Relaxed structures from a DFT study of these cases:
- a 2-atom Rh cluster on TiN(111), with a full layer of O in the places of the next N, and H on one O in three
- a single Rh adatom on TiN(111), with a full layer of O in the places of the next N, and H on one O in three
- a 3-atom Rh cluster on TiN(111), with a full layer of O in the places of the next N, and H on one O in three
- a 4-atom Rh cluster on TiN(111), with a full layer of O in the places of the next N, and H on one O in three
- a 5-atom Rh cluster on TiN(111), with a full layer of O in the places of the next N, and H on one O in three
- a 6-atom Rh cluster on TiN(111), with a full layer of O in the places of the next N, and H on one O in three

They can include metastable forms and reference structures, such as a clean host or a free molecule. Learned potentials proposed many of the starting structures, and made any amorphous part.

A slab (H4N36O24Rh3Ti48, net moment 1 μB), relaxed in PBEsol with the first 48 atoms held:
115
Lattice="10.3475 0 0 -5.1737 8.9612 0 0 0 28.8" pbc="T T F"
O 4.307 1.491 2
O 9.481 1.491 2
O 1.72 2.984 2
O 6.894 2.984 2
O -0.866 4.478 2
O 4.307 4.478 2
O 1.72 5.971 2
O 6.894 5.971 2
O -0.866 7.465 2
O 4.307 7.465 2
O -3.454 8.958 2
O 1.72 8.958 2
Ti 0.858 1.491 2.95
Ti 6.032 1.491 2.95
Ti 3.445 2.984 2.95
Ti 8.619 2.984 2.95
Ti 0.858 4.478 2.95
Ti 6.032 4.478 2.95
Ti -1.729 5.971 2.95
Ti 3.445 5.971 2.95
Ti 0.858 7.465 2.95
Ti 6.031 7.465 2.95
Ti -1.729 8.958 2.95
Ti 3.445 8.958 2.95
N 2.583 1.491 4.17
N 7.756 1.491 4.17
N -0.004 2.984 4.17
N 5.17 2.984 4.17
N 2.583 4.478 4.17
N 7.756 4.478 4.17
N -0.004 5.971 4.17
N 5.17 5.971 4.17
N -2.591 7.465 4.17
N 2.583 7.465 4.17
N -0.004 8.958 4.17
N 5.17 8.958 4.17
Ti 4.307 1.491 5.389
Ti 9.481 1.491 5.389
Ti 1.72 2.984 5.389
Ti 6.894 2.984 5.389
Ti -0.866 4.478 5.389
Ti 4.307 4.478 5.389
Ti 1.72 5.971 5.389
Ti 6.894 5.971 5.389
Ti -0.866 7.465 5.389
Ti 4.307 7.465 5.389
Ti -3.454 8.958 5.389
Ti 1.72 8.958 5.389
N 3.447 0.004 6.589
N 0.859 1.506 6.587
N 6.027 1.498 6.599
N 3.452 2.994 6.606
N 8.61 2.989 6.597
N 0.857 4.476 6.599
N 6.021 4.476 6.609
N -1.743 5.97 6.598
N 3.449 5.965 6.607
N 0.862 7.455 6.59
N 6.032 7.458 6.601
N 3.448 8.947 6.586
Ti 0.004 0.015 7.776
Ti 2.576 1.496 7.805
Ti 7.765 1.47 7.774
Ti -0.024 2.99 7.81
Ti 2.575 4.483 7.815
Ti 7.732 4.48 7.825
Ti -0.026 5.967 7.79
Ti 5.167 5.962 7.845
Ti -2.582 7.482 7.8
Ti 2.58 7.466 7.81
Ti 0.002 8.943 7.785
Ti 5.169 2.993 7.858
N 1.758 0.043 8.973
N -0.866 1.51 9.008
N 4.309 1.493 9.025
N 1.723 2.993 9.027
N -0.877 4.466 9.014
N 1.739 5.969 9.038
N -0.887 7.461 9.017
N 4.285 7.463 9.015
N 1.74 8.913 8.998
N 6.86 3.005 9.062
N 4.322 4.469 9.117
N 6.87 5.939 9.07
Ti -4.305 7.595 10.081
Ti 3.493 0.075 10.214
Ti 8.679 0.053 10.171
Ti 0.895 1.447 10.187
Ti 6.116 1.356 10.159
Ti 8.525 2.97 10.184
Ti 0.848 4.528 10.18
Ti -1.715 5.913 10.186
Ti 0.764 7.432 10.187
Ti 3.39 2.994 10.282
Ti 3.449 5.88 10.316
Ti 5.957 4.541 10.546
O -0.004 0.038 11.21
O 2.564 1.476 11.22
O 7.766 1.462 11.196
O -0.03 5.968 11.2
O 5.196 6.324 11.203
O 0.002 8.921 11.186
O 5.222 2.684 11.281
O -0.036 2.972 11.311
O -2.496 4.448 11.317
O 2.354 4.436 11.336
O -2.583 7.477 11.303
O 2.551 7.497 11.319
H -2.856 7.284 12.241
H 5.331 2.949 12.269
H -0.033 3.001 12.283
H 2.626 7.422 12.293
Rh 3.98 4.619 12.475
Rh 6.509 4.662 12.914
Rh 5.238 6.722 13.097

A slab (H4N36O24Rh3Ti48, net moment 3.4 μB), relaxed in RPBE with the first 48 atoms held:
115
Lattice="10.3475 0 0 -5.1737 8.9612 0 0 0 28.8" pbc="T T F"
O 4.307 1.491 2
O 9.481 1.491 2
O 1.72 2.984 2
O 6.894 2.984 2
O -0.866 4.478 2
O 4.307 4.478 2
O 1.72 5.971 2
O 6.894 5.971 2
O -0.866 7.465 2
O 4.307 7.465 2
O -3.454 8.958 2
O 1.72 8.958 2
Ti 0.858 1.491 2.95
Ti 6.032 1.491 2.95
Ti 3.445 2.984 2.95
Ti 8.619 2.984 2.95
Ti 0.858 4.478 2.95
Ti 6.032 4.478 2.95
Ti -1.729 5.971 2.95
Ti 3.445 5.971 2.95
Ti 0.858 7.465 2.95
Ti 6.031 7.465 2.95
Ti -1.729 8.958 2.95
Ti 3.445 8.958 2.95
N 2.583 1.491 4.17
N 7.756 1.491 4.17
N -0.004 2.984 4.17
N 5.17 2.984 4.17
N 2.583 4.478 4.17
N 7.756 4.478 4.17
N -0.004 5.971 4.17
N 5.17 5.971 4.17
N -2.591 7.465 4.17
N 2.583 7.465 4.17
N -0.004 8.958 4.17
N 5.17 8.958 4.17
Ti 4.307 1.491 5.389
Ti 9.481 1.491 5.389
Ti 1.72 2.984 5.389
Ti 6.894 2.984 5.389
Ti -0.866 4.478 5.389
Ti 4.307 4.478 5.389
Ti 1.72 5.971 5.389
Ti 6.894 5.971 5.389
Ti -0.866 7.465 5.389
Ti 4.307 7.465 5.389
Ti -3.454 8.958 5.389
Ti 1.72 8.958 5.389
N 0.858 1.493 6.646
N 6.03 1.495 6.647
N -1.724 2.984 6.646
N 3.447 2.984 6.648
N 0.858 4.475 6.646
N 6.03 4.474 6.646
N -1.729 5.973 6.646
N 3.442 5.972 6.647
N 0.861 7.467 6.646
N 6.034 7.463 6.646
N -1.732 8.957 6.647
N 3.444 8.956 6.646
Ti 5.168 -0.001 7.892
Ti 2.581 1.493 7.896
Ti 7.754 1.492 7.89
Ti 0.001 2.984 7.908
Ti 5.166 2.984 7.909
Ti 2.581 4.475 7.896
Ti 7.753 4.476 7.89
Ti 0 5.971 7.891
Ti 5.168 5.969 7.892
Ti -2.591 7.465 7.899
Ti 2.583 7.465 7.899
Ti 5.173 8.958 7.891
N -0.863 1.503 9.14
N 4.314 1.497 9.143
N 1.708 2.984 9.143
N 6.885 2.984 9.15
N -0.863 4.466 9.14
N 4.314 4.471 9.143
N -3.449 5.978 9.142
N 1.726 5.986 9.14
N -0.878 7.464 9.137
N 4.296 7.465 9.137
N -3.448 8.944 9.14
N 1.725 8.952 9.142
Ti 3.485 0.048 10.331
Ti 8.663 0.065 10.338
Ti 0.885 1.428 10.331
Ti 3.385 2.984 10.317
Ti 0.885 4.541 10.331
Ti -1.685 5.903 10.339
Ti 3.485 5.92 10.332
Ti 0.779 7.468 10.342
Ti 5.953 7.461 10.343
Ti 6.07 1.425 10.355
Ti 8.541 2.984 10.362
Ti 6.07 4.543 10.355
O 7.759 1.486 11.389
O -2.588 4.482 11.389
O -0.004 5.979 11.387
O 5.17 5.973 11.393
O -0.004 8.957 11.393
O 5.169 8.951 11.387
O 2.575 1.464 11.461
O 0.001 2.985 11.507
O 5.17 2.984 11.512
O 2.575 4.504 11.462
O -2.592 7.451 11.518
O 2.581 7.479 11.517
H 0.156 2.982 12.475
H 5.022 2.987 12.48
H -2.587 7.388 12.485
H 2.582 7.545 12.484
Rh 2.552 1.774 13.588
Rh 2.573 4.189 13.594
Rh 2.545 2.977 15.662

A slab (H4N36O24Rh3Ti48, net moment 3.3 μB), relaxed in PBEsol with the first 48 atoms held:
115
Lattice="10.3475 0 0 -5.1737 8.9612 0 0 0 28.8" pbc="T T F"
O 4.307 1.491 2
O 9.481 1.491 2
O 1.72 2.984 2
O 6.894 2.984 2
O -0.866 4.478 2
O 4.307 4.478 2
O 1.72 5.971 2
O 6.894 5.971 2
O -0.866 7.465 2
O 4.307 7.465 2
O -3.454 8.958 2
O 1.72 8.958 2
Ti 0.858 1.491 2.95
Ti 6.032 1.491 2.95
Ti 3.445 2.984 2.95
Ti 8.619 2.984 2.95
Ti 0.858 4.478 2.95
Ti 6.032 4.478 2.95
Ti -1.729 5.971 2.95
Ti 3.445 5.971 2.95
Ti 0.858 7.465 2.95
Ti 6.031 7.465 2.95
Ti -1.729 8.958 2.95
Ti 3.445 8.958 2.95
N 2.583 1.491 4.17
N 7.756 1.491 4.17
N -0.004 2.984 4.17
N 5.17 2.984 4.17
N 2.583 4.478 4.17
N 7.756 4.478 4.17
N -0.004 5.971 4.17
N 5.17 5.971 4.17
N -2.591 7.465 4.17
N 2.583 7.465 4.17
N -0.004 8.958 4.17
N 5.17 8.958 4.17
Ti 4.307 1.491 5.389
Ti 9.481 1.491 5.389
Ti 1.72 2.984 5.389
Ti 6.894 2.984 5.389
Ti -0.866 4.478 5.389
Ti 4.307 4.478 5.389
Ti 1.72 5.971 5.389
Ti 6.894 5.971 5.389
Ti -0.866 7.465 5.389
Ti 4.307 7.465 5.389
Ti -3.454 8.958 5.389
Ti 1.72 8.958 5.389
N 0.858 1.494 6.601
N 6.03 1.496 6.602
N -1.724 2.984 6.602
N 3.449 2.984 6.604
N 0.858 4.474 6.601
N 6.03 4.473 6.602
N -1.73 5.972 6.6
N 3.442 5.973 6.601
N 0.861 7.467 6.6
N 6.034 7.463 6.6
N -1.732 8.957 6.601
N 3.443 8.957 6.6
Ti 5.169 0 7.812
Ti 2.582 1.492 7.817
Ti 7.754 1.493 7.815
Ti 0.002 2.984 7.838
Ti 5.168 2.984 7.841
Ti 2.582 4.476 7.817
Ti 7.754 4.476 7.815
Ti -0.002 5.971 7.812
Ti 5.169 5.968 7.812
Ti -2.591 7.463 7.828
Ti 2.582 7.466 7.828
Ti 5.171 8.959 7.811
N -0.865 1.504 9.033
N 4.315 1.498 9.036
N 1.71 2.984 9.034
N 6.887 2.984 9.048
N -0.864 4.465 9.034
N 4.315 4.471 9.035
N -3.449 5.975 9.036
N 1.725 5.987 9.028
N -0.877 7.461 9.026
N 4.297 7.469 9.026
N -3.449 8.942 9.027
N 1.725 8.954 9.036
Ti 3.492 0.038 10.187
Ti 8.664 0.068 10.205
Ti 0.878 1.424 10.189
Ti 6.069 1.425 10.229
Ti 3.388 2.984 10.183
Ti 8.541 2.984 10.234
Ti 0.878 4.544 10.191
Ti 6.069 4.543 10.228
Ti -1.684 5.901 10.205
Ti 3.492 5.93 10.186
Ti 0.779 7.468 10.204
Ti 5.952 7.461 10.203
O 7.761 1.484 11.226
O -2.587 4.484 11.226
O -0.004 5.98 11.22
O 5.17 5.974 11.227
O 5.17 8.949 11.22
O -0.004 8.954 11.227
O 2.569 1.444 11.272
O 0.022 2.984 11.334
O 5.169 2.986 11.337
O 2.57 4.525 11.273
O -2.593 7.454 11.334
O 2.582 7.476 11.333
H 0.239 2.981 12.297
H 4.911 2.994 12.298
H -2.592 7.405 12.306
H 2.584 7.523 12.305
Rh 2.675 1.741 13.268
Rh 2.72 4.192 13.263
Rh 2.841 2.963 15.234

A slab (H4N36O24Rh4Ti48, net moment 6.5 μB), relaxed in r2SCAN+rVV10 with the first 48 atoms held:
116
Lattice="10.3475 0 0 -5.1737 8.9612 0 0 0 28.8" pbc="T T F"
O 4.307 1.491 2
O 9.481 1.491 2
O 1.72 2.984 2
O 6.894 2.984 2
O -0.866 4.478 2
O 4.307 4.478 2
O 1.72 5.971 2
O 6.894 5.971 2
O -0.866 7.465 2
O 4.307 7.465 2
O -3.454 8.958 2
O 1.72 8.958 2
Ti 0.858 1.491 2.95
Ti 6.032 1.491 2.95
Ti 3.445 2.984 2.95
Ti 8.618 2.984 2.95
Ti 0.858 4.478 2.95
Ti 6.032 4.478 2.95
Ti -1.729 5.971 2.95
Ti 3.445 5.971 2.95
Ti 0.858 7.465 2.95
Ti 6.031 7.465 2.95
Ti -1.729 8.958 2.95
Ti 3.445 8.958 2.95
N 2.583 1.491 4.17
N 7.756 1.491 4.17
N -0.004 2.984 4.17
N 5.17 2.984 4.17
N 2.583 4.478 4.17
N 7.756 4.478 4.17
N -0.004 5.971 4.17
N 5.17 5.971 4.17
N -2.591 7.465 4.17
N 2.583 7.465 4.17
N -0.004 8.958 4.17
N 5.17 8.958 4.17
Ti 4.307 1.491 5.389
Ti 9.481 1.491 5.389
Ti 1.72 2.984 5.389
Ti 6.894 2.984 5.389
Ti -0.866 4.478 5.389
Ti 4.307 4.478 5.389
Ti 1.72 5.971 5.389
Ti 6.894 5.971 5.389
Ti -0.866 7.465 5.389
Ti 4.307 7.465 5.389
Ti -3.454 8.958 5.389
Ti 1.72 8.958 5.389
N 0.854 1.492 6.616
N 6.032 1.488 6.613
N 3.448 2.981 6.61
N 8.619 2.986 6.616
N 0.853 4.477 6.613
N 6.034 4.476 6.615
N -1.731 5.977 6.618
N 3.446 5.975 6.611
N -4.309 7.465 6.616
N 0.859 7.465 6.616
N -1.733 8.951 6.615
N 3.445 8.957 6.615
Ti 2.585 1.486 7.829
Ti 7.757 1.49 7.837
Ti 5.174 2.981 7.845
Ti 2.581 4.478 7.825
Ti -0.006 5.969 7.838
Ti 5.173 5.975 7.83
Ti -0.007 2.985 7.854
Ti -2.59 4.485 7.851
Ti -2.593 7.464 7.878
Ti 2.581 7.462 7.853
Ti -0.014 8.957 7.852
Ti 5.172 8.952 7.852
N 1.707 2.975 9.049
N 4.326 4.473 9.044
N -0.866 1.502 9.073
N 4.32 1.486 9.057
N 6.883 2.982 9.073
N -0.866 4.468 9.07
N -3.448 5.984 9.083
N 1.717 5.985 9.054
N -0.883 7.464 9.082
N 4.3 7.473 9.064
N -3.448 8.947 9.083
N 1.727 8.953 9.071
Ti 3.406 2.954 10.175
Ti 0.879 4.533 10.213
Ti 3.484 5.94 10.187
Ti 0.781 7.481 10.247
Ti 3.47 0.068 10.265
Ti 8.659 0.068 10.27
Ti 0.885 1.418 10.253
Ti 6.068 1.418 10.268
Ti 8.536 2.988 10.267
Ti 6.078 4.541 10.255
Ti -1.683 5.911 10.264
Ti 5.951 7.453 10.267
O 2.627 4.44 11.216
O 5.162 0.001 11.278
O 7.753 1.492 11.267
O 7.756 4.479 11.279
O 5.166 8.956 11.279
O 2.564 1.541 11.352
O -0.025 2.975 11.356
O 5.178 2.98 11.36
O 5.133 5.944 11.358
O 0.021 5.97 11.376
O -2.595 7.465 11.403
O 2.568 7.486 11.351
H 0.131 3.109 12.318
H 5.013 3.059 12.32
H 2.552 7.265 12.311
H -2.589 7.464 12.366
Rh 2.48 3.077 13.099
Rh 3.726 5.324 13.068
Rh 1.019 5.345 13.24
Rh 2.311 4.649 15.046

A slab (H4N36O24Rh4Ti48, net moment 5.9 μB), relaxed in r2SCAN+rVV10 with the first 48 atoms held:
116
Lattice="10.3475 0 0 -5.1737 8.9612 0 0 0 28.8" pbc="T T F"
O 4.307 1.491 2
O 9.481 1.491 2
O 1.72 2.984 2
O 6.894 2.984 2
O -0.866 4.478 2
O 4.307 4.478 2
O 1.72 5.971 2
O 6.894 5.971 2
O -0.866 7.465 2
O 4.307 7.465 2
O -3.454 8.958 2
O 1.72 8.958 2
Ti 0.858 1.491 2.95
Ti 6.032 1.491 2.95
Ti 3.445 2.984 2.95
Ti 8.618 2.984 2.95
Ti 0.858 4.478 2.95
Ti 6.032 4.478 2.95
Ti -1.729 5.971 2.95
Ti 3.445 5.971 2.95
Ti 0.858 7.465 2.95
Ti 6.031 7.465 2.95
Ti -1.729 8.958 2.95
Ti 3.445 8.958 2.95
N 2.583 1.491 4.17
N 7.756 1.491 4.17
N -0.004 2.984 4.17
N 5.17 2.984 4.17
N 2.583 4.478 4.17
N 7.756 4.478 4.17
N -0.004 5.971 4.17
N 5.17 5.971 4.17
N -2.591 7.465 4.17
N 2.583 7.465 4.17
N -0.004 8.958 4.17
N 5.17 8.958 4.17
Ti 4.307 1.491 5.389
Ti 9.481 1.491 5.389
Ti 1.72 2.984 5.389
Ti 6.894 2.984 5.389
Ti -0.866 4.478 5.389
Ti 4.307 4.478 5.389
Ti 1.72 5.971 5.389
Ti 6.894 5.971 5.389
Ti -0.866 7.465 5.389
Ti 4.307 7.465 5.389
Ti -3.454 8.958 5.389
Ti 1.72 8.958 5.389
N 0.856 1.489 6.618
N 6.029 1.49 6.611
N 3.441 2.983 6.61
N 8.621 2.984 6.611
N 0.858 4.479 6.612
N 6.029 4.474 6.609
N -1.731 5.98 6.61
N 3.444 5.973 6.618
N -4.311 7.466 6.618
N 0.863 7.464 6.616
N -1.734 8.952 6.611
N 3.446 8.952 6.615
Ti 7.759 1.481 7.828
Ti -0.002 2.984 7.843
Ti 5.159 2.987 7.835
Ti -2.591 4.49 7.821
Ti 2.58 4.474 7.836
Ti -0.012 5.969 7.847
Ti 5.176 5.965 7.832
Ti -0.013 8.959 7.821
Ti 5.162 8.953 7.845
Ti 2.589 1.479 7.85
Ti -2.59 7.466 7.87
Ti 2.583 7.468 7.861
N 6.879 3.001 9.028
N -0.849 4.484 9.048
N 4.296 1.499 9.052
N 9.486 1.475 9.078
N 1.71 2.986 9.067
N 4.311 4.463 9.066
N -3.446 5.978 9.071
N 1.728 5.973 9.066
N -0.882 7.464 9.073
N 4.291 7.479 9.094
N -3.446 8.943 9.076
N 1.739 8.945 9.073
Ti 0.919 1.437 10.238
Ti 6.016 1.44 10.17
Ti 8.584 3.026 10.164
Ti 6.064 4.543 10.248
Ti 0.781 7.451 10.235
Ti 5.971 7.452 10.248
Ti 3.489 0.05 10.26
Ti 3.364 2.978 10.266
Ti 0.897 4.55 10.27
Ti -1.699 5.892 10.262
Ti 3.494 5.898 10.256
Ti 8.657 0.073 10.376
O 7.686 1.61 11.172
O 2.596 1.484 11.275
O 7.74 4.43 11.327
O 2.583 4.471 11.26
O -0.01 5.965 11.27
O 5.171 5.962 11.27
O 2.554 7.389 11.341
O 5.214 0.001 11.359
O 0.008 2.982 11.357
O 5.159 2.986 11.356
O -2.582 7.454 11.396
O -5.114 8.937 11.36
H -0.158 2.845 12.312
H 5.306 2.855 12.313
H 2.578 7.623 12.314
H -2.597 7.452 12.359
Rh 9.126 0.358 13.019
Rh 7.78 2.611 13.069
Rh 6.352 0.376 13.253
Rh 7.724 1.04 14.995

A slab (H4N36O24Rh4Ti48), relaxed in r2SCAN+rVV10 with the first 48 atoms held:
116
Lattice="10.3475 0 0 -5.1737 8.9612 0 0 0 28.8" pbc="T T F"
O 4.307 1.491 2
O 9.481 1.491 2
O 1.72 2.984 2
O 6.894 2.984 2
O -0.866 4.478 2
O 4.307 4.478 2
O 1.72 5.971 2
O 6.894 5.971 2
O -0.866 7.465 2
O 4.307 7.465 2
O -3.454 8.958 2
O 1.72 8.958 2
Ti 0.858 1.491 2.95
Ti 6.032 1.491 2.95
Ti 3.445 2.984 2.95
Ti 8.618 2.984 2.95
Ti 0.858 4.478 2.95
Ti 6.032 4.478 2.95
Ti -1.729 5.971 2.95
Ti 3.445 5.971 2.95
Ti 0.858 7.465 2.95
Ti 6.031 7.465 2.95
Ti -1.729 8.958 2.95
Ti 3.445 8.958 2.95
N 2.583 1.491 4.17
N 7.756 1.491 4.17
N -0.004 2.984 4.17
N 5.17 2.984 4.17
N 2.583 4.478 4.17
N 7.756 4.478 4.17
N -0.004 5.971 4.17
N 5.17 5.971 4.17
N -2.591 7.465 4.17
N 2.583 7.465 4.17
N -0.004 8.958 4.17
N 5.17 8.958 4.17
Ti 4.307 1.491 5.389
Ti 9.481 1.491 5.389
Ti 1.72 2.984 5.389
Ti 6.894 2.984 5.389
Ti -0.866 4.478 5.389
Ti 4.307 4.478 5.389
Ti 1.72 5.971 5.389
Ti 6.894 5.971 5.389
Ti -0.866 7.465 5.389
Ti 4.307 7.465 5.389
Ti -3.454 8.958 5.389
Ti 1.72 8.958 5.389
N 3.442 0 6.615
N 0.859 1.484 6.614
N 6.03 1.496 6.606
N 3.446 2.986 6.61
N 8.62 2.978 6.601
N 0.857 4.47 6.605
N 6.032 4.483 6.612
N -1.731 5.977 6.613
N 3.449 5.969 6.612
N 0.854 7.466 6.605
N 6.035 7.467 6.617
N 3.448 8.951 6.613
Ti 5.179 0.002 7.816
Ti 2.577 1.496 7.826
Ti 7.76 1.482 7.821
Ti -0.012 2.976 7.828
Ti 5.17 2.991 7.83
Ti 2.574 4.48 7.835
Ti 7.768 4.464 7.802
Ti 0.012 5.965 7.815
Ti 5.171 5.984 7.84
Ti 2.57 7.453 7.81
Ti -2.591 7.477 7.85
Ti 5.171 8.951 7.853
N 6.883 0.003 9.048
N -0.866 1.507 9.049
N -0.855 4.461 9.047
N 1.734 5.986 9.047
N -0.867 7.47 9.039
N 4.299 1.483 9.071
N 1.723 2.99 9.059
N 6.875 2.983 9.051
N 4.315 4.475 9.054
N 6.882 5.97 9.082
N 4.326 7.465 9.088
N -3.456 8.936 9.1
Ti 8.609 0.06 10.195
Ti 0.882 1.477 10.212
Ti 8.538 2.968 10.226
Ti 0.899 4.544 10.234
Ti -1.715 5.89 10.241
Ti 3.472 5.919 10.233
Ti 0.803 7.45 10.205
Ti 3.452 0.025 10.307
Ti 6.025 1.498 10.317
Ti 3.445 3.017 10.293
Ti 6.028 4.485 10.31
Ti -4.303 7.484 10.485
O 7.741 1.492 11.241
O 5.164 2.976 11.243
O 7.761 4.464 11.236
O -2.469 7.372 11.205
O 10.241 0.072 11.292
O 2.561 1.588 11.318
O 2.571 4.485 11.25
O 5.135 5.938 11.292
O -0.003 5.975 11.26
O 0.055 8.945 11.285
O -0.022 3.003 11.371
O 2.574 7.471 11.372
H -0.052 3.011 12.335
H 2.528 7.518 12.336
Rh -1.139 7.949 12.837
Rh -4.497 8.024 12.887
Rh 2.389 0.689 13.22
H -0.278 8.492 14.019
H 6.359 6.864 14.112
Rh -2.682 7.691 14.695

A slab (H4N36O24Rh4Ti48, net moment 6.2 μB), relaxed in RPBE with the first 48 atoms held:
116
Lattice="10.3475 0 0 -5.1737 8.9612 0 0 0 28.8" pbc="T T F"
O 4.307 1.491 2
O 9.481 1.491 2
O 1.72 2.984 2
O 6.894 2.984 2
O -0.866 4.478 2
O 4.307 4.478 2
O 1.72 5.971 2
O 6.894 5.971 2
O -0.866 7.465 2
O 4.307 7.465 2
O -3.454 8.958 2
O 1.72 8.958 2
Ti 0.858 1.491 2.95
Ti 6.032 1.491 2.95
Ti 3.445 2.984 2.95
Ti 8.619 2.984 2.95
Ti 0.858 4.478 2.95
Ti 6.032 4.478 2.95
Ti -1.729 5.971 2.95
Ti 3.445 5.971 2.95
Ti 0.858 7.465 2.95
Ti 6.031 7.465 2.95
Ti -1.729 8.958 2.95
Ti 3.445 8.958 2.95
N 2.583 1.491 4.17
N 7.756 1.491 4.17
N -0.004 2.984 4.17
N 5.17 2.984 4.17
N 2.583 4.478 4.17
N 7.756 4.478 4.17
N -0.004 5.971 4.17
N 5.17 5.971 4.17
N -2.591 7.465 4.17
N 2.583 7.465 4.17
N -0.004 8.958 4.17
N 5.17 8.958 4.17
Ti 4.307 1.491 5.389
Ti 9.481 1.491 5.389
Ti 1.72 2.984 5.389
Ti 6.894 2.984 5.389
Ti -0.866 4.478 5.389
Ti 4.307 4.478 5.389
Ti 1.72 5.971 5.389
Ti 6.894 5.971 5.389
Ti -0.866 7.465 5.389
Ti 4.307 7.465 5.389
Ti -3.454 8.958 5.389
Ti 1.72 8.958 5.389
N 0.855 1.493 6.646
N 6.03 1.492 6.646
N 3.448 2.983 6.644
N 8.619 2.987 6.647
N 0.856 4.477 6.646
N 6.032 4.477 6.648
N -1.73 5.975 6.649
N 3.446 5.975 6.646
N 0.862 7.463 6.646
N 6.036 7.463 6.649
N -1.733 8.952 6.646
N 3.443 8.957 6.647
Ti 2.584 1.486 7.882
Ti 7.757 1.493 7.889
Ti -0.009 2.986 7.9
Ti 5.171 2.988 7.9
Ti -2.591 4.486 7.905
Ti 2.584 4.48 7.882
Ti -0.005 5.969 7.892
Ti 5.17 5.971 7.893
Ti -2.592 7.461 7.919
Ti 2.584 7.462 7.908
Ti -0.01 8.956 7.896
Ti 5.172 8.957 7.894
N -0.864 1.504 9.145
N 4.318 1.49 9.13
N 1.706 2.975 9.123
N 6.883 2.987 9.148
N -0.865 4.47 9.145
N 4.319 4.472 9.134
N 1.723 5.982 9.132
N 4.297 7.465 9.143
N -3.45 8.946 9.147
N 1.726 8.956 9.139
N -3.444 5.983 9.156
N -0.88 7.464 9.15
Ti 3.478 0.069 10.35
Ti 0.893 1.419 10.347
Ti 3.39 2.963 10.289
Ti 0.883 4.531 10.308
Ti 6.072 4.545 10.35
Ti 3.472 5.915 10.32
Ti 0.788 7.476 10.335
Ti 5.955 7.458 10.348
Ti 8.659 0.068 10.351
Ti 6.069 1.421 10.355
Ti 8.536 2.991 10.358
Ti -1.682 5.913 10.358
O 5.164 0.002 11.392
O 2.573 1.506 11.409
O 7.755 1.495 11.388
O 2.578 4.41 11.389
O -2.587 4.482 11.403
O 5.165 8.96 11.396
O -0.007 2.983 11.502
O 5.171 2.989 11.501
O 0.039 5.976 11.489
O 5.149 5.974 11.496
O -2.597 7.467 11.531
O 2.579 7.501 11.455
H 2.588 7.293 12.446
H 0.087 3.101 12.468
H 5.066 3.094 12.467
H -2.625 7.461 12.499
Rh 2.581 3.748 13.489
Rh 4.016 5.871 13.52
Rh 1.087 5.848 13.578
Rh 2.572 5.557 15.433

A slab (H4N36O24Rh4Ti48, net moment 2.6 μB), relaxed in PBEsol with the first 48 atoms held:
116
Lattice="10.3475 0 0 -5.1737 8.9612 0 0 0 28.8" pbc="T T F"
O 4.307 1.491 2
O 9.481 1.491 2
O 1.72 2.984 2
O 6.894 2.984 2
O -0.866 4.478 2
O 4.307 4.478 2
O 1.72 5.971 2
O 6.894 5.971 2
O -0.866 7.465 2
O 4.307 7.465 2
O -3.454 8.958 2
O 1.72 8.958 2
Ti 0.858 1.491 2.95
Ti 6.032 1.491 2.95
Ti 3.445 2.984 2.95
Ti 8.619 2.984 2.95
Ti 0.858 4.478 2.95
Ti 6.032 4.478 2.95
Ti -1.729 5.971 2.95
Ti 3.445 5.971 2.95
Ti 0.858 7.465 2.95
Ti 6.031 7.465 2.95
Ti -1.729 8.958 2.95
Ti 3.445 8.958 2.95
N 2.583 1.491 4.17
N 7.756 1.491 4.17
N -0.004 2.984 4.17
N 5.17 2.984 4.17
N 2.583 4.478 4.17
N 7.756 4.478 4.17
N -0.004 5.971 4.17
N 5.17 5.971 4.17
N -2.591 7.465 4.17
N 2.583 7.465 4.17
N -0.004 8.958 4.17
N 5.17 8.958 4.17
Ti 4.307 1.491 5.389
Ti 9.481 1.491 5.389
Ti 1.72 2.984 5.389
Ti 6.894 2.984 5.389
Ti -0.866 4.478 5.389
Ti 4.307 4.478 5.389
Ti 1.72 5.971 5.389
Ti 6.894 5.971 5.389
Ti -0.866 7.465 5.389
Ti 4.307 7.465 5.389
Ti -3.454 8.958 5.389
Ti 1.72 8.958 5.389
N 0.855 1.495 6.596
N 6.033 1.489 6.593
N 3.445 2.988 6.599
N 8.62 2.99 6.599
N 0.857 4.479 6.605
N 6.026 4.479 6.599
N -1.728 5.975 6.601
N 3.441 5.974 6.608
N 0.864 7.459 6.603
N 6.031 7.463 6.6
N -1.73 8.944 6.589
N 3.44 8.953 6.602
Ti 10.344 0.002 7.8
Ti 2.587 1.471 7.779
Ti 7.758 1.498 7.803
Ti -0.009 2.98 7.822
Ti 5.179 2.981 7.811
Ti 2.576 4.482 7.823
Ti 7.745 4.485 7.808
Ti -0.003 5.965 7.822
Ti 5.166 5.973 7.819
Ti -2.6 7.462 7.835
Ti -0.012 8.958 7.805
Ti 2.577 7.455 7.855
N 6.898 -0.001 9.027
N -0.858 1.516 9.023
N 4.333 1.463 8.989
N 1.696 2.979 9.014
N 6.88 2.985 9.028
N -0.85 4.473 9.047
N 4.309 4.491 9.033
N -3.454 5.985 9.032
N -0.877 7.464 9.029
N -3.453 8.945 9.024
N 1.73 5.975 9.075
N 4.287 7.454 9.05
Ti 3.43 2.894 10.098
Ti 3.476 0.057 10.197
Ti 8.683 0.1 10.211
Ti 0.906 1.425 10.189
Ti 6.071 1.416 10.219
Ti 8.532 3.006 10.206
Ti 6.069 4.534 10.192
Ti -1.722 5.918 10.197
Ti 0.787 7.484 10.208
Ti 5.953 7.468 10.202
Ti 0.871 4.584 10.294
Ti 3.457 5.921 10.311
O 2.611 4.26 11.141
O -0.003 0.01 11.221
O 5.151 0.013 11.222
O 2.577 1.488 11.236
O 7.756 1.512 11.206
O 7.747 4.484 11.221
O -0.024 2.965 11.324
O 5.175 2.985 11.305
O -0.11 6.022 11.326
O 5.208 5.976 11.339
O -2.603 7.479 11.333
O 2.575 7.638 11.257
H 2.574 7.301 12.241
H 0.08 3.072 12.296
H 4.975 3.151 12.26
H -2.588 7.484 12.305
Rh 1.171 5.73 12.912
Rh 3.875 5.82 12.959
Rh 2.616 3.684 13.082
Rh 2.492 5.253 14.876
